Relaxed surfaces of MnZr2Cl6 (P-3m1)

Miller indices refer to the conventional cell with roughly a = 3.5 Å, c = 19.1 Å. A slab's termination, or an adsorbate's site, needn't be the most stable one. Unless it was free, the lattice is the bulk crystal's, which may come from another functional.

A (0001) slab (24 Cl, 4 Mn and 8 Zr atoms), relaxed in r2SCAN+rVV10+U:
36
Lattice="5.9834 0 0 0 6.905 0 0 0 30.8633" pbc="T T F"
Cl 3.986 0 7.5
Cl 0.995 1.726 7.5
Cl 3.986 3.452 7.5
Cl 0.995 5.179 7.5
Zr 1.992 0 9.187
Zr 4.984 1.726 9.187
Zr 1.992 3.453 9.187
Zr 4.984 5.179 9.187
Cl 3.986 0 10.874
Cl 0.995 1.727 10.874
Cl 3.986 3.452 10.874
Cl 0.995 5.179 10.874
Cl 1.992 0.015 13.932
Cl 4.984 1.711 13.932
Cl 1.992 3.468 13.932
Cl 4.984 5.164 13.932
Mn 2.992 1.753 15.432
Mn 0 3.425 15.432
Mn 2.992 5.206 15.432
Mn 0 6.878 15.432
Cl 3.991 0.015 16.932
Cl 1 1.711 16.932
Cl 3.991 3.468 16.932
Cl 1 5.164 16.932
Cl 1.997 0 19.99
Cl 4.989 1.727 19.99
Cl 1.997 3.452 19.99
Cl 4.989 5.179 19.99
Zr 3.991 0 21.676
Zr 1 1.726 21.676
Zr 3.991 3.453 21.676
Zr 1 5.179 21.676
Cl 1.997 0 23.363
Cl 4.989 1.726 23.363
Cl 1.997 3.452 23.363
Cl 4.989 5.179 23.363
